Relaxed structures: amorphous SiO2/HfO2 with an oxide layer of 75% W and 25% Gd

Each slab has the added oxide between SiO2 below and HfO2 above. Learned potentials melted, quenched and relaxed it. DFT then relaxed only its middle, for up to 12 steps.

A slab (Gd2Hf24O117Si24W6), relaxed in r2SCAN:
173
Lattice="10.5 0 0 0 10.5 0 0 0 30" pbc="T T F"
O 3.78 10.468 5.006
O 1.109 0.936 5.085
O 9.047 0.356 5.295
O 6.567 9.819 5.265
O 8.426 7.992 5.423
Si 2.573 0.771 5.765
Si 8.095 9.594 5.797
Si 10.237 1.318 5.92
O 10.096 2.97 5.93
O 6.473 6.124 5.922
Si 5.128 10.182 5.93
O 3.135 2.263 6.104
O 8.878 5.301 6.169
Si 7.968 6.648 6.279
O 5.051 3.951 6.449
O 5.435 1.147 6.612
O 4.681 8.892 6.815
Si 4.541 2.48 6.9
Si 9.962 4.317 6.892
Si 5.628 5.337 7.072
O 0.673 5.413 7.171
O 2.347 10.496 7.201
O 8.275 9.634 7.41
O 10.433 0.871 7.474
O 2.32 7.533 7.59
O 4.578 6.407 7.68
O 7.896 7.128 7.848
Si 3.906 7.888 7.829
Si 0.96 6.769 8.065
O 10.276 7.886 8.053
Si 1.273 0.52 8.305
O 9.624 3.639 8.339
O 6.603 4.826 8.271
Si 8.754 8.41 8.361
O 4.354 2.448 8.507
O 1.863 1.83 9.059
O 4.099 8.643 9.256
O 0.977 9.896 9.438
Si 3.158 2.654 9.605
O 1.158 6.292 9.596
O 2.812 4.209 9.814
Si 9.494 3.477 9.923
Si 6.846 5.024 9.851
O 8.422 8.811 9.86
O 9.124 1.897 10.288
O 8.303 4.514 10.317
O 6.637 6.572 10.302
Si 2.263 5.561 10.552
O 3.573 6.54 10.585
O 0.233 3.789 10.848
O 5.854 4.159 10.822
Si 3.811 8.115 10.758
Si 1.066 9.531 11.013
O 3.563 2.035 11.077
O 2.53 8.948 11.359
Si 8.781 8.884 11.424
O 10.377 8.525 11.523
Si 9.567 1.181 11.662
O 5.138 8.268 11.704
O 0.613 0.454 11.76
Si 6.379 7.21 11.772
O 8.582 10.412 11.937
O 1.786 5.529 12.062
O 7.756 7.944 12.244
Si 5.675 4.432 12.411
Si 3.539 2.557 12.61
O 4.148 4.053 12.758
O 6.062 5.963 12.78
Gd 0.445 4.223 12.92
O 9.678 2.12 12.959
O 2.079 2.595 13.273
O 6.562 3.393 13.337
O 4.581 1.624 13.532
O 2.433 10.081 13.961
Gd 0.769 1.069 14.15
O 9.147 5.076 14.183
O 2.276 7.253 14.347
W 5.969 2.134 14.681
W 2.794 8.729 15.06
O 10.39 9.674 15.121
O 0.116 3.205 15.282
O 4.574 8.691 15.345
O 6.419 0.496 15.397
O 7.86 2.668 15.369
W 8.757 4.183 15.647
O 5.136 3.01 15.883
O 4.864 5.995 15.877
O 1.56 1.379 16.408
O 7.454 5.208 16.39
O 6.935 7.939 16.534
O 1.909 8.917 16.698
Hf 5.674 9.678 16.767
W 0.08 9.533 16.89
W 0.989 2.969 16.987
W 6.025 6.452 17.036
O 2.264 4.136 17.072
O 4.168 0.315 17.183
O 9.543 0.524 17.247
O 9.804 4.192 17.266
O 9.718 8.029 17.302
O 4.961 7.744 18.084
O 5.775 5.344 18.607
O 6.094 10.127 18.711
O 0.392 2.559 18.793
O 0.654 9.833 18.816
O 3.002 2.446 18.908
O 8.213 5.99 18.941
O 5.473 2.527 19.013
Hf 4.254 0.768 19.108
O 8.354 2.53 19.058
O 0.246 5.973 19.116
Hf 4.141 4.128 19.227
O 3.337 6.146 19.187
Hf 9.419 0.789 19.308
O 3.463 9.274 19.328
O 8.578 9.466 19.251
Hf 9.367 4.311 19.353
Hf 9.374 7.602 19.351
Si 3.987 7.695 19.552
Hf 6.743 5.933 20.437
Hf 1.642 2.435 20.488
Hf 6.824 2.47 20.472
Hf 1.648 5.975 20.502
Hf 1.733 9.503 20.502
Hf 6.914 9.582 20.461
O 2.738 0.742 20.678
O 2.666 4.205 20.655
O 5.267 7.634 20.67
O 7.808 7.669 20.727
O 7.962 0.782 20.783
O 7.873 4.284 20.765
O 2.695 7.699 20.821
O 5.44 0.705 20.927
O 0.195 0.834 20.888
O 0.141 4.134 20.915
O 5.314 4.304 20.901
O 0.171 7.861 20.882
O 1.263 2.495 22.548
O 1.266 5.991 22.546
O 1.265 9.492 22.548
O 6.516 2.495 22.553
O 6.515 5.997 22.554
O 6.519 9.492 22.552
O 3.991 2.498 22.75
O 9.236 2.496 22.741
O 3.989 5.999 22.748
O 9.239 5.999 22.741
O 3.988 9.5 22.75
O 9.24 9.496 22.742
Hf 5.104 0.748 23.041
Hf 10.354 0.748 23.029
Hf 5.105 4.249 23.038
Hf 10.353 4.247 23.027
Hf 5.103 7.75 23.04
Hf 10.355 7.747 23.029
Hf 2.517 2.497 24.134
Hf 7.77 2.495 24.136
Hf 2.517 5.995 24.134
Hf 7.772 5.997 24.135
Hf 2.515 9.496 24.135
Hf 7.772 9.494 24.136
O 1.224 0.747 24.503
O 6.478 0.746 24.51
O 1.223 4.247 24.502
O 6.477 4.249 24.511
O 1.223 7.747 24.503
O 6.477 7.752 24.51
O 3.664 0.748 24.565
O 8.92 0.746 24.557
O 3.665 4.247 24.562
O 8.918 4.247 24.554
O 3.663 7.747 24.563
O 8.92 7.745 24.558

A slab (Gd2Hf24O117Si24W6), relaxed in r2SCAN:
173
Lattice="10.5 0 0 0 10.5 0 0 0 30" pbc="T T F"
O 0.8 4.905 5.046
O 2.121 7.28 5.03
O 3.674 9.359 5.336
O 4.831 1.484 5.44
O 0.813 2.128 5.392
O 10.127 7.461 5.401
O 3.021 3.514 5.507
Si 0.868 6.426 5.614
O 6.137 9.443 5.671
Si 1.425 3.586 5.795
O 0.05 10.174 5.804
Si 4.831 10.38 5.914
Si 3.241 7.932 6.002
Si 4.372 2.923 6.196
O 5.405 4.219 6.18
O 4.287 6.705 6.187
O 6.742 6.724 6.423
Si 9.913 8.779 6.355
Si 0.687 0.964 6.542
O 8.355 8.876 6.585
Si 6.857 8.357 6.667
Si 5.452 5.758 6.793
O 1.055 6.288 7.233
O 2.126 0.716 7.284
O 1.073 3.748 7.37
O 2.691 8.242 7.52
O 4.603 10.493 7.506
O 4.023 2.496 7.739
O 10.264 1.556 7.765
O 0.096 8.623 7.817
Si 3.498 0.993 8.137
Si 1.317 7.613 8.123
O 6.269 8.581 8.153
O 5.309 5.519 8.4
Si 0.381 2.865 8.524
O 1.667 2.53 9.508
O 9.766 3.505 9.512
O 1.339 6.974 9.578
Si 6.248 9.212 9.627
O 3.466 0.638 9.713
O 6.574 0.308 9.858
Si 5.033 5.369 9.958
O 4.975 3.771 10.222
O 7.526 8.438 10.284
O 4.769 8.971 10.325
O 3.686 6.153 10.433
O 1.972 9.259 10.722
Si 2.098 6.181 10.76
Si 3.486 9.902 10.762
O 6.228 5.99 10.896
Si 1.808 3.059 11.047
O 1.657 4.672 11.01
O 8.37 1.931 11.059
Si 9.466 3.128 11.095
Si 7.106 0.965 11.266
O 0.409 2.552 11.728
Si 4.81 3.118 11.702
Si 8.246 8.683 11.713
O 9.886 8.652 11.653
O 3.216 2.695 11.793
O 5.857 1.868 11.889
Si 1.005 8.562 11.882
O 8.988 4.329 12.028
O 1.573 7.037 12.035
O 7.656 10.168 12.152
O 3.69 10.295 12.337
O 7.662 7.435 12.624
O 5.184 4.403 12.683
W 6.285 6.035 12.796
O 1.423 9.287 13.257
O 5.227 7.2 13.648
Si 2.743 10.139 13.664
O 7.194 5.236 14.063
Gd 9.269 4.401 14.161
O 2.209 1.022 14.284
O 7.959 2.392 14.6
O 6.382 10.455 14.561
O 2.551 5.93 14.746
O 3.61 9.301 14.788
O 0.181 2.904 14.858
O 10.128 0.199 15.023
O 4.826 1.869 15.076
Hf 5.587 8.712 15.058
O 9.281 6.207 15.437
W 0.768 1.353 15.549
W 6.828 1.488 15.568
O 7.316 8.138 16.077
O 2.511 2.823 16.336
W 2.65 6.138 16.434
W 4.277 2.865 16.504
Si 8.268 6.8 16.476
O 4.476 7.404 16.453
O 4.281 4.785 16.593
O 2.228 0.112 16.673
O 6.297 2.884 16.696
O 2.021 7.903 16.703
O 5.08 9.782 16.81
O 7.659 0.5 16.861
O 1.241 5.251 17.033
W 3.296 9.27 16.992
O 7.217 5.72 17.148
O 0.241 1.639 17.279
Hf 5.352 6.167 17.938
O 8.851 7.382 17.921
O 4.344 1.835 17.978
Hf 7.595 9.311 18.021
Gd 0.792 3.439 18.28
O 3.417 6.235 18.545
O 3.406 9.354 18.819
O 6.372 7.612 18.924
O 9.114 9.742 19.104
O 9.45 4.503 19.227
Hf 8.044 5.994 19.337
O 2.634 3.913 19.43
O 6.225 4.952 19.351
O 6.231 10.047 19.387
Hf 4.549 0.745 19.663
O 2.668 0.839 20.286
O 0.502 2.457 20.403
O 1.594 7.51 20.427
Hf 2.848 5.981 20.497
O 7.655 2.44 20.642
O 8.199 7.448 20.699
O 4.671 2.355 20.758
Hf 9.321 3.38 20.942
O 4.261 7.599 20.898
Hf 6.075 8.605 20.88
Hf 9.477 9.037 20.889
Hf 2.625 9.117 20.877
Hf 2.424 2.827 21.009
Hf 6.117 3.724 20.96
O 1.281 4.811 21.43
O 7.909 4.9 21.386
O 4.598 10.032 21.394
O 4.344 4.851 21.454
O 7.82 9.847 21.488
O 0.805 9.87 21.451
O 2.664 3.565 23.035
O 6.161 3.567 23.037
O 9.663 3.561 23.039
O 9.663 8.81 23.05
O 2.664 8.813 23.051
O 6.162 8.814 23.051
O 2.664 0.839 23.238
O 6.167 0.839 23.241
O 9.664 0.834 23.243
O 2.663 6.091 23.236
O 6.169 6.091 23.241
O 9.666 6.089 23.237
Hf 0.914 4.976 23.521
Hf 4.415 4.979 23.521
Hf 7.916 4.977 23.524
Hf 0.915 10.225 23.534
Hf 4.414 10.226 23.534
Hf 7.913 10.224 23.536
Hf 2.665 2.315 24.62
Hf 6.165 2.315 24.622
Hf 9.665 2.31 24.623
Hf 2.665 7.558 24.63
Hf 6.166 7.56 24.632
Hf 9.666 7.557 24.63
O 0.917 3.605 24.992
O 4.411 3.607 24.992
O 7.91 3.604 24.994
O 0.915 8.852 25.006
O 4.413 8.852 25.006
O 7.91 8.851 25.008
O 0.915 1.167 25.053
O 4.415 1.168 25.051
O 7.915 1.166 25.056
O 0.914 6.411 25.052
O 4.414 6.412 25.05
O 7.92 6.411 25.055

A slab (Gd2Hf24O117Si24W6), relaxed in r2SCAN:
173
Lattice="10.5 0 0 0 10.5 0 0 0 30" pbc="T T F"
O 8.537 1.519 5.006
O 7.627 9.33 5.042
O 7.318 6.586 5.108
O 9.685 7.836 5.238
O 0.241 3.421 5.348
O 8.149 4.062 5.281
O 1.026 5.926 5.512
Si 7.677 0.293 5.736
Si 9.214 2.897 5.665
O 5.529 4.662 5.653
Si 8.112 7.9 5.672
Si 7.079 5.138 5.842
O 2.837 4.144 5.9
Si 1.261 4.443 6.15
Si 0.442 7.311 6.09
O 6.146 0.677 6.17
O 1.574 8.473 6.356
Si 4.309 4.074 6.578
O 4.557 2.524 6.891
O 8.451 0.153 7.154
O 9.367 2.627 7.263
O 7.882 7.853 7.293
O 7.405 5.312 7.434
Si 5.653 1.527 7.489
O 10.353 6.924 7.541
O 3.285 7.091 7.654
Si 2.449 8.462 7.74
O 0.984 4.418 7.769
Si 8.473 1.536 8.023
O 4.376 4.827 8.013
O 7.002 2.208 8.092
O 3.362 9.729 8.088
Si 7.291 6.694 8.282
O 5.745 7.101 8.43
Si 4.351 6.326 8.589
O 5.278 0.616 8.75
O 1.479 8.358 9.025
Si 0.167 7.424 9.059
Si 3.942 0.005 9.39
O 9.034 0.834 9.387
Si 0.985 4.503 9.379
O 9.567 8.514 9.627
O 2.474 3.977 9.849
O 0.549 6.036 9.827
O 7.788 6.413 9.794
O 3.146 1.302 9.952
O 3.943 6.657 10.135
O 10.491 3.496 10.184
Si 9.545 10.032 10.225
O 4.226 9.382 10.51
Si 2.98 2.704 10.759
O 0.495 10.488 10.914
Si 4.473 7.894 11.092
Si 7.109 6.431 11.31
O 6.052 7.684 11.378
O 4.393 3.11 11.475
O 6.118 5.115 11.548
O 8.81 10.103 11.725
Si 0.328 3.171 11.77
O 1.823 2.495 11.866
Si 10.143 0.422 12.266
O 9.843 2.008 12.332
Si 4.955 4.345 12.352
O 8.272 6.477 12.379
O 3.595 7.796 12.46
O 0.285 4.504 12.611
O 3.653 5.225 12.797
Si 3.223 6.613 13.488
Gd 9.929 6.091 13.65
O 0.296 10.429 13.668
O 5.588 3.887 13.82
O 1.738 6.812 14.165
O 4.016 6.78 14.944
O 9.12 7.93 15.039
Si 0.398 0.66 15.101
O 9.702 1.769 15.174
O 9.303 4.587 15.155
O 1.782 1.464 15.388
O 2.804 9.312 15.551
W 5.893 3.957 15.667
O 6.719 5.551 15.737
O 7.244 2.855 15.824
O 4.055 3.047 15.806
W 2.671 7.674 15.994
W 9.42 3.214 16.334
O 0.19 10.088 16.302
O 0.862 7.566 16.583
W 9.688 8.492 16.57
O 5.439 10.173 16.611
W 2.593 2.535 16.75
O 0.736 3.347 16.694
O 8.254 9.774 17.003
O 5.559 4.324 17.557
O 8.633 4.612 17.639
O 3.48 7.525 17.585
O 6.437 7.785 17.602
O 3.086 1.186 17.801
O 8.998 2.169 17.799
Hf 6.941 5.885 17.826
O 8.994 7.354 17.824
W 6.552 9.659 17.814
O 2.834 3.79 18.047
O 6.465 0.73 18.919
O 5.356 6.048 19.397
O 5.243 9.207 19.409
O 0.207 2.573 19.512
Hf 9.412 4.125 19.492
O 7.896 9.184 19.518
O 10.444 9.26 19.527
O 2.739 9.393 19.47
Hf 4.036 0.489 19.577
Gd 9.071 0.75 19.594
Hf 4.057 4.346 19.56
O 2.796 5.941 19.61
O 10.491 5.92 19.614
O 7.902 5.799 19.741
Hf 3.772 7.676 19.724
O 4.68 2.434 19.758
Hf 9.207 7.62 19.971
O 7.939 3.062 20.277
O 2.48 0.876 20.824
Hf 6.336 2.215 21.006
O 2.557 3.988 21.006
Hf 1.302 9.479 20.972
Hf 1.364 5.877 21.066
Hf 6.453 6.096 21.135
Hf 6.61 9.437 21.082
Hf 1.262 2.437 21.15
O 7.636 0.634 21.343
O 2.401 7.709 21.258
O 5.091 0.473 21.442
O 5.453 4.237 21.411
O 7.716 7.677 21.441
O 0.014 0.657 21.52
O 10.428 4.186 21.542
O 5.122 7.635 21.471
O 10.451 7.637 21.57
O 1.091 2.387 23.185
O 6.338 2.392 23.165
O 1.089 5.892 23.188
O 6.336 5.896 23.167
O 1.09 9.394 23.187
O 6.335 9.403 23.163
O 3.809 2.394 23.369
O 9.063 2.389 23.373
O 3.807 5.896 23.365
O 9.063 5.892 23.375
O 3.807 9.395 23.367
O 9.063 9.391 23.371
Hf 4.926 0.645 23.648
Hf 4.925 4.145 23.648
Hf 4.924 7.647 23.646
Hf 10.181 0.64 23.668
Hf 10.178 4.14 23.67
Hf 10.179 7.643 23.67
Hf 2.345 2.391 24.767
Hf 7.586 2.39 24.754
Hf 2.345 5.893 24.768
Hf 7.586 5.893 24.754
Hf 2.345 9.393 24.768
Hf 7.586 9.394 24.752
O 1.05 0.644 25.145
O 6.294 0.649 25.124
O 1.048 4.142 25.144
O 6.293 4.147 25.121
O 1.049 7.644 25.145
O 6.294 7.652 25.117
O 3.494 0.642 25.185
O 8.736 0.639 25.186
O 3.492 4.144 25.183
O 8.732 4.14 25.185
O 3.493 7.643 25.184
O 8.733 7.643 25.187

A slab (Gd2Hf24O117Si24W6), relaxed in r2SCAN:
173
Lattice="10.5 0 0 0 10.5 0 0 0 30" pbc="T T F"
O 0.289 7.352 5.104
O 8.168 8.371 5.103
O 5.524 9.154 5.234
O 7.539 0.433 5.263
O 8.546 5.795 5.312
O 2.95 8.216 5.309
O 7.878 3.098 5.638
Si 9.219 7.242 5.637
Si 7.068 9.426 5.704
O 3.415 0.221 5.965
O 9.895 1.526 6.031
O 10.325 4.081 6.009
Si 1.636 7.568 6.031
Si 4.06 9.236 5.964
Si 8.265 1.59 6.14
Si 8.732 4.411 6.131
O 1.94 2.366 6.158
Si 0.412 2.685 6.574
O 2.099 6.208 6.803
Si 2.875 1.327 7.009
O 1.203 8.597 7.22
O 9.375 7.399 7.255
O 7.112 9.356 7.336
O 4.313 8.902 7.515
O 7.849 1.303 7.718
O 4.19 2.051 7.654
O 8.316 4.594 7.675
Si 10.303 8.498 8.018
O 9.588 9.929 7.968
O 1.874 0.763 8.199
O 0.317 2.795 8.203
O 5.764 4.244 8.204
O 3.12 4.274 8.229
Si 2.657 5.803 8.278
Si 8.041 10.284 8.304
Si 4.426 3.384 8.557
O 3.954 6.67 8.734
Si 7.246 4.396 8.851
Si 4.253 8.237 8.985
Si 1.137 1.822 9.22
O 1.46 5.91 9.321
O 10.388 7.96 9.549
O 5.723 8.322 9.606
O 7.698 10.057 9.841
O 7.455 5.562 10.005
O 3.186 8.877 10.045
O 2.176 2.73 10.081
O 7.221 3.261 10.066
O 4.561 3.141 10.179
O 0.355 1.012 10.381
Si 0.625 6.772 10.378
Si 6.563 9.21 10.635
Si 6.995 4.479 11.227
O 10.29 5.687 11.213
O 5.582 10.288 11.317
O 1.527 7.437 11.51
W 3.331 2.872 11.614
Si 2.624 8.626 11.586
O 7.268 8.19 11.662
Si 0.848 0.784 11.931
O 6.012 5.664 11.978
O 1.724 9.934 12.032
O 1.919 1.942 12.422
O 3.278 4.444 12.391
O 4.64 1.917 12.491
O 7.388 3.641 12.546
Si 7.025 6.883 12.562
O 3.707 8.07 12.612
Si 5.649 0.601 12.72
Si 9.825 5.338 12.712
O 10.008 1.025 12.819
O 7.195 1.127 12.839
O 9.843 3.724 12.799
O 8.418 6.123 12.798
W 8.617 2.288 13.214
Gd 4.222 6.326 13.799
O 6.307 7.296 13.934
O 5.18 10.236 13.93
O 0.192 5.856 14.008
O 8.543 2.459 14.897
O 8.641 10.11 14.944
O 5.733 5.07 15.027
O 8.427 5.87 15.521
W 10.465 6.303 15.848
W 6.704 6.35 15.847
O 4.577 7.333 15.89
O 5.017 1.527 16.028
O 1.744 6.786 16.041
Gd 5.376 9.704 15.966
O 7.167 8.204 16.197
O 9.799 7.875 16.382
W 8.641 9.533 16.558
O 3.751 3.94 16.911
O 10.447 5.104 17.116
O 10.121 10.322 17.248
W 4.961 2.743 17.307
O 3.608 9.415 17.29
O 7.179 10.448 17.322
Hf 3.177 7.477 17.372
O 6.614 3.398 17.529
O 6.517 6.011 17.583
O 4.663 1.583 18.809
O 1.211 3.188 18.832
O 1.871 8.449 18.779
O 4.269 6.69 18.884
O 8.672 8.828 18.881
O 8.795 3.587 19.014
Hf 7.152 4.778 19.133
O 8.796 6.053 19.096
O 1.678 0.604 19.156
O 2.027 5.694 19.208
O 5.295 9.285 19.235
O 8.758 0.84 19.284
O 4.977 4.318 19.342
Hf 0.01 4.649 19.325
Hf 3.369 10.059 19.309
Hf 10.41 10.144 19.305
Hf 7.118 10.103 19.458
Si 3.552 5.126 19.742
Hf 1.603 2.226 20.476
Hf 1.708 7.404 20.537
Hf 8.752 7.449 20.477
Hf 8.7 2.325 20.595
Hf 5.022 2.541 20.639
O 3.183 3.641 20.617
Hf 5.224 7.668 20.571
O 0.021 8.607 20.629
O 6.901 3.39 20.663
O 6.783 6.157 20.778
O 3.376 8.685 20.814
O 7.077 8.634 20.853
O 6.768 0.927 20.955
O 10.471 0.885 21.021
O 3.508 0.999 20.976
O 10.422 3.439 20.971
O 0.04 6.128 20.957
O 3.595 6.129 21.086
O 1.692 2.07 22.657
O 5.189 2.067 22.656
O 8.692 2.064 22.656
O 1.685 7.318 22.652
O 5.191 7.315 22.654
O 8.694 7.315 22.654
O 1.69 4.792 22.847
O 5.192 4.79 22.847
O 8.691 4.787 22.843
O 1.692 10.043 22.848
O 5.191 10.04 22.846
O 8.691 10.039 22.845
Hf 3.442 0.66 23.14
Hf 6.942 0.657 23.138
Hf 10.442 0.66 23.139
Hf 3.441 5.907 23.135
Hf 6.943 5.907 23.136
Hf 10.44 5.909 23.136
Hf 1.69 3.324 24.24
Hf 5.191 3.322 24.239
Hf 8.691 3.323 24.238
Hf 1.689 8.572 24.236
Hf 5.19 8.572 24.235
Hf 8.691 8.572 24.237
O 3.442 2.033 24.612
O 6.941 2.031 24.608
O 10.441 2.032 24.611
O 3.437 7.282 24.603
O 6.943 7.281 24.606
O 10.441 7.281 24.61
O 3.44 4.474 24.665
O 6.942 4.473 24.666
O 10.439 4.474 24.665
O 3.441 9.722 24.665
O 6.94 9.722 24.665
O 10.44 9.723 24.666

A slab (Gd2Hf24O117Si24W6), relaxed in r2SCAN:
173
Lattice="10.5 0 0 0 10.5 0 0 0 30" pbc="T T F"
O 8.62 4.161 5.059
O 0.747 5.16 5.216
O 5.714 4.137 5.251
O 2.702 7.331 5.344
O 5.277 7.773 5.53
O 3.892 2.138 5.678
Si 7.195 4.681 5.729
O 7.341 6.293 5.668
Si 10.064 4.243 5.878
Si 2.022 5.938 5.933
O 3.81 9.864 5.856
O 3.202 4.806 5.967
Si 4.367 3.67 6.101
Si 3.845 8.242 6.098
O 0.061 2.708 6.227
O 7.486 8.92 6.316
Si 6.628 7.547 6.384
O 9.301 0.423 6.497
Si 3.911 0.792 6.636
Si 8.727 9.537 7.148
O 9.757 8.275 7.23
O 7.202 4.192 7.267
O 9.688 4.899 7.33
O 1.394 6.51 7.316
Si 9.943 1.676 7.351
O 2.667 0.768 7.647
O 5.21 1.019 7.632
O 4.679 3.568 7.691
O 3.847 7.892 7.702
O 6.277 7.185 7.951
Si 0.535 7.675 8.036
Si 8.517 4.153 8.187
O 8.979 2.593 8.303
O 1.433 8.998 8.28
O 0.371 0.977 8.483
Si 5.148 2.332 8.619
O 8.257 10.079 8.598
Si 1.675 0.043 8.684
Si 4.896 7.31 8.809
O 6.522 2.6 9.428
O 8.214 4.987 9.502
O 4.28 5.963 9.487
O 10.485 7.117 9.451
O 4.008 2.246 9.752
O 5.041 8.372 10.028
O 2.274 0.025 10.15
Si 8.346 9.951 10.267
O 1.831 5.738 10.643
O 7.583 0.745 10.871
Si 3.423 5.719 10.862
Si 0.425 6.49 10.873
O 7.806 8.545 10.903
Si 6.993 2.245 10.965
O 9.846 9.96 10.97
Si 8.36 4.95 11.107
Si 4.134 2.714 11.295
O 9.888 5.383 11.411
O 7.987 3.417 11.503
O 3.849 4.29 11.484
Si 4.622 8.31 11.604
Si 2.734 0.222 11.659
O 5.615 2.323 11.841
O 7.396 6.077 11.767
O 3.694 6.998 11.828
O 0.47 7.737 11.94
O 3.028 1.768 11.988
O 3.936 9.714 11.999
Si 7.385 7.649 12.225
Si 0.073 9.27 12.251
O 1.436 10.186 12.503
O 5.88 8.117 12.568
O 7.886 1.435 13.647
O 8.216 7.863 13.579
O 0.116 1.835 13.836
O 10.085 9.569 13.806
O 9.915 4.585 14.13
O 2.677 0.994 14.3
W 0.955 0.5 14.497
O 7.237 4.722 14.917
O 4.172 4.421 14.956
O 6.805 9.941 15.007
O 1.846 9.117 15.149
W 7.507 1.348 15.311
O 5.93 2.415 15.271
Hf 8.531 8.674 15.383
W 8.993 4.649 15.545
Gd 3.607 2.135 15.88
O 1.709 3.398 15.914
W 5.614 4.427 15.94
O 4.339 7.992 15.9
O 8.944 0.189 16.013
O 8.557 2.812 15.983
O 8.967 6.568 15.958
O 0.93 0.852 16.3
W 2.64 8.199 16.428
O 1.683 6.694 16.535
Hf 5.651 9.49 16.619
O 5.819 6.028 16.672
O 3.867 0.078 16.763
O 7.181 8.229 16.939
O 10.196 8.7 16.908
O 10.215 4.699 17.06
O 6.553 0.732 17.186
O 5.051 3.561 17.445
W 1.159 3.254 17.595
Hf 10.29 6.8 17.592
Hf 10.156 0.159 17.776
O 2.583 2.144 18.039
O 2.731 8.669 18.195
O 10.257 2.249 18.26
O 7.856 4.885 18.392
Hf 6.908 6.624 18.377
O 1.756 4.657 18.562
Hf 3.379 0.278 18.745
O 5.218 9.411 18.718
O 8.837 7.354 18.871
O 8.531 10.246 18.865
O 1.295 10.445 18.962
O 5.04 6.326 19.149
Hf 6.624 0.713 19.205
O 0.814 7.136 19.315
O 4.773 1.522 19.476
O 7.423 2.397 19.7
Gd 5.07 3.802 19.856
Hf 8.454 3.993 20.105
O 6.798 7.573 20.237
Hf 1.575 8.777 20.248
Hf 4.81 7.993 20.299
Hf 8.429 8.781 20.303
Hf 1.681 5.577 20.352
O 2.942 7.211 20.637
O 3.355 9.767 20.614
O 10.296 4.787 20.701
O 3.272 4.544 20.787
O 6.842 4.768 20.812
O 10.279 9.435 20.822
O 6.869 10.033 20.812
O 1.543 3.336 22.397
O 5.041 3.341 22.394
O 8.55 3.336 22.396
O 1.546 8.585 22.404
O 5.045 8.59 22.402
O 8.554 8.585 22.405
O 1.542 0.613 22.6
O 5.043 0.615 22.594
O 8.546 0.612 22.599
O 1.544 5.864 22.598
O 5.046 5.868 22.59
O 8.546 5.864 22.594
Hf 3.295 4.753 22.878
Hf 6.795 4.754 22.877
Hf 10.295 4.751 22.882
Hf 3.292 10.002 22.887
Hf 6.793 10.002 22.886
Hf 10.295 9.999 22.891
Hf 1.542 2.091 23.985
Hf 5.042 2.091 23.979
Hf 8.544 2.088 23.983
Hf 1.546 7.336 23.989
Hf 5.047 7.337 23.984
Hf 8.548 7.335 23.988
O 6.792 3.385 24.349
O 3.293 0.945 24.409
O 6.791 0.945 24.407
O 10.292 0.943 24.413
O 3.292 3.386 24.353
O 10.293 3.384 24.358
O 3.299 6.191 24.406
O 6.795 6.191 24.405
O 10.294 6.189 24.41
O 3.294 8.633 24.361
O 6.797 8.633 24.358
O 10.298 8.632 24.367
